Relaxed surfaces of Ga2N2OZn (P3m1)

Miller indices refer to the conventional cell with roughly a = 3.2 Å, c = 15.7 Å. A slab's termination, or an adsorbate's site, needn't be the most stable one. Unless it was free, the lattice is the bulk crystal's, which may come from another functional.

A (11-20) slab (28 Ga, 28 N, 14 O and 14 Zn atoms), relaxed in r2SCAN:
84
Lattice="5.5179 0 0 0 15.7262 0 0 0 23.4972" pbc="T T F"
N 0.028 1.967 6.947
N 3.683 7.123 6.947
N 3.704 15.132 6.923
N 1.858 4.54 6.951
O 0.055 9.585 6.972
O 1.944 12.304 6.992
Zn 1.662 10.531 7.15
Zn 3.53 13.295 7.132
Ga 5.362 0.126 7.187
Ga 1.69 2.696 7.186
Ga 3.517 5.278 7.18
Ga 5.349 7.815 7.206
Ga 4.621 2.58 8.523
Ga 0.941 5.16 8.525
Ga 2.773 7.75 8.523
Zn 4.581 10.449 8.491
O 4.636 12.329 8.529
Zn 0.936 13.143 8.491
N 0.962 15.096 8.546
Ga 2.789 15.706 8.513
N 2.799 1.961 8.56
N 4.633 4.551 8.558
N 0.954 7.135 8.571
O 2.773 9.635 8.551
O 0.009 9.642 10.138
O 1.865 12.338 10.145
N 3.706 15.109 10.148
N 0.026 1.967 10.152
Ga 1.865 2.566 10.172
N 1.861 4.558 10.155
Ga 3.699 5.163 10.171
N 3.694 7.155 10.153
Ga 0.014 7.746 10.178
Zn 1.849 10.449 10.165
Zn 3.71 13.145 10.15
Ga 0.029 15.696 10.166
N 2.793 1.961 11.749
Ga 4.633 2.559 11.749
N 4.628 4.554 11.749
Ga 0.949 5.156 11.749
N 0.946 7.149 11.749
Ga 2.783 7.746 11.749
O 2.774 9.644 11.749
Zn 4.62 10.441 11.749
O 4.625 12.334 11.749
Zn 0.956 13.138 11.749
N 0.956 15.102 11.749
Ga 2.798 15.69 11.749
N 0.026 1.967 13.346
Ga 1.865 2.566 13.326
N 1.861 4.558 13.342
Ga 3.699 5.163 13.326
N 3.694 7.155 13.344
Ga 0.014 7.746 13.319
Zn 1.849 10.449 13.332
Zn 3.71 13.145 13.347
N 3.706 15.109 13.349
Ga 0.029 15.696 13.332
O 0.009 9.642 13.359
O 1.865 12.338 13.352
N 2.799 1.961 14.938
N 4.633 4.551 14.939
N 0.954 7.135 14.926
O 2.773 9.635 14.946
Ga 4.621 2.58 14.975
Ga 0.941 5.16 14.972
Ga 2.773 7.75 14.974
Zn 4.581 10.449 15.006
O 4.636 12.329 14.968
Zn 0.936 13.143 15.006
N 0.962 15.096 14.951
Ga 2.789 15.706 14.984
Ga 5.362 0.126 16.31
Ga 1.69 2.696 16.311
Ga 3.517 5.278 16.317
Ga 5.349 7.815 16.291
Zn 1.662 10.531 16.347
Zn 3.53 13.295 16.366
N 1.858 4.54 16.547
O 0.055 9.585 16.525
O 1.944 12.304 16.505
N 0.028 1.967 16.55
N 3.683 7.123 16.551
N 3.704 15.132 16.575

A (01-18) slab (28 Ga, 28 N, 14 O and 14 Zn atoms), relaxed in r2SCAN with the first 36 atoms held:
84
Lattice="3.1857 0 0 0 27.1009 0 0 0 23.7333" pbc="T T F"
Zn 0 9.062 10.242
Zn 0 13.629 10.172
N 1.593 17.013 10.177
Ga 0 18.107 10.226
N 1.593 21.509 10.205
Ga 0 22.608 10.248
N 1.593 26.009 10.23
Ga 0 0.007 10.272
N 1.593 3.409 10.252
Ga 0 4.5 10.305
O 1.593 12.407 10.302
O 1.593 7.849 10.359
N 0 1.155 11.831
Zn 1.593 11.309 11.843
Zn 1.593 15.876 11.773
N 0 19.26 11.778
Ga 1.593 20.354 11.827
N 0 23.756 11.806
Ga 1.593 24.855 11.849
Ga 1.593 2.254 11.873
N 0 5.656 11.853
Ga 1.593 6.747 11.906
O 0 14.654 11.903
O 0 10.096 11.96
N 1.593 3.402 13.432
Zn 0 13.556 13.444
Zn 0 18.123 13.374
N 1.593 21.507 13.379
Ga 0 22.601 13.428
N 1.593 26.003 13.407
Ga 0 0.001 13.45
Ga 0 4.501 13.474
N 1.593 7.903 13.454
Ga 0 8.994 13.507
O 1.593 16.901 13.504
O 1.593 12.343 13.561
N 1.593 12.499 6.935
N 1.593 17.035 6.993
N 1.593 21.536 7.014
N 1.593 26.045 7.039
O 1.593 3.402 7.145
O 1.593 7.938 7.06
Zn 0 8.935 7.221
Ga 0 13.397 7.227
Ga 0 17.923 7.227
Ga 0 22.407 7.243
Zn 0 4.341 7.273
Ga 0 26.896 7.26
Zn 1.593 11.414 8.526
N 0 1.197 8.628
Zn 1.593 6.835 8.612
N 0 14.769 8.562
Ga 1.593 15.873 8.563
N 0 19.28 8.594
Ga 1.593 20.363 8.587
N 0 23.786 8.615
Ga 1.593 24.845 8.607
Ga 1.593 2.227 8.674
O 0 5.639 8.741
O 0 10.168 8.702
N 0 1.175 15.046
Zn 1.593 20.362 15.033
N 0 23.757 15.009
Ga 1.593 2.233 15.092
N 0 5.672 15.061
Ga 1.593 6.751 15.115
N 0 10.164 15.079
Ga 1.593 11.262 15.147
Zn 1.593 15.913 15.135
O 0 19.156 15.09
Ga 1.593 24.792 15.07
O 0 14.634 15.155
Ga 0 4.294 16.445
Zn 0 22.354 16.42
Ga 0 26.865 16.417
Ga 0 8.806 16.465
Ga 0 13.334 16.457
Zn 0 17.883 16.499
N 1.593 3.424 16.64
N 1.593 26.014 16.615
N 1.593 7.915 16.665
N 1.593 12.434 16.664
O 1.593 21.416 16.697
O 1.593 16.902 16.781

A (11-21) slab (28 Ga, 28 N, 14 O and 14 Zn atoms), relaxed in r2SCAN with the first 30 atoms held:
84
Lattice="5.5179 0 0 2.7589 15.8066 0 0 0 24.9512" pbc="T T F"
N 5.518 1.328 10.598
Ga 1.839 1.928 10.658
N 1.839 3.906 10.859
Ga 3.679 4.507 10.92
N 3.679 6.487 11.12
Ga 5.518 7.073 11.18
O 5.518 8.963 11.371
Zn 1.839 9.758 11.451
O 7.357 11.641 11.642
Zn 3.679 12.452 11.724
N 3.679 14.402 11.922
Ga 5.518 14.994 11.982
N 2.759 1.168 12.182
Ga 4.598 1.767 12.243
N 4.598 3.746 12.443
Ga 0.92 4.346 12.504
N 6.438 6.326 12.705
Ga 2.759 6.913 12.764
O 2.759 8.803 12.956
Zn 4.598 9.598 13.036
O 4.598 11.48 13.227
Zn 6.438 12.291 13.309
N 6.438 14.241 13.507
Ga 2.759 14.833 13.566
N 5.518 1.007 13.767
Ga 1.839 1.607 13.828
N 1.839 3.585 14.028
Ga 3.679 4.186 14.089
N 3.679 6.166 14.29
Ga 5.518 6.752 14.349
N 6.397 14.865 7.071
Zn 6.82 13.116 7.233
N 5.505 1.666 7.391
Ga 8.064 15.648 7.43
Ga 1.658 2.382 7.7
N 1.838 4.224 7.655
O 2.31 11.716 7.788
N 3.665 6.807 7.908
Ga 3.501 4.947 7.953
Ga 5.344 7.457 8.219
O 5.582 9.258 8.154
Zn 1.766 10.027 8.334
Zn 3.652 12.784 8.708
N 3.657 14.695 8.687
Ga 5.486 15.322 8.733
N 2.764 1.459 8.964
Ga 4.586 2.119 9.047
N 4.613 4.06 9.239
Ga 0.926 4.683 9.307
N 6.463 6.645 9.505
Ga 2.773 7.246 9.577
O 2.788 9.152 9.728
Zn 4.645 9.859 9.842
O 4.66 11.777 9.967
N 6.428 14.578 10.275
Zn 6.335 12.68 10.423
Ga 2.754 15.183 10.437
O 5.556 8.581 14.363
Zn 1.718 9.475 14.678
O 7.483 11.36 14.682
Zn 3.805 12.027 15.05
N 3.706 14.034 15.073
Ga 5.521 14.624 15.219
N 2.78 0.808 15.344
Ga 4.592 1.453 15.473
N 4.611 3.4 15.615
Ga 0.903 4.056 15.745
N 6.407 6.008 15.909
Ga 2.708 6.672 15.982
O 2.541 8.49 16.184
O 4.966 11.021 16.218
Ga 2.609 14.674 16.514
Zn 6.651 11.946 16.566
N 6.508 13.85 16.627
Ga 1.676 1.44 16.786
N 5.542 0.665 16.947
Ga 3.488 4.039 17.052
Zn 3.829 9.797 17.072
N 1.849 3.233 17.2
Ga 5.231 6.667 17.275
N 3.622 5.827 17.452
Zn 6.661 9.39 17.597
O 2.261 10.792 17.715
O 5.187 8.363 17.84
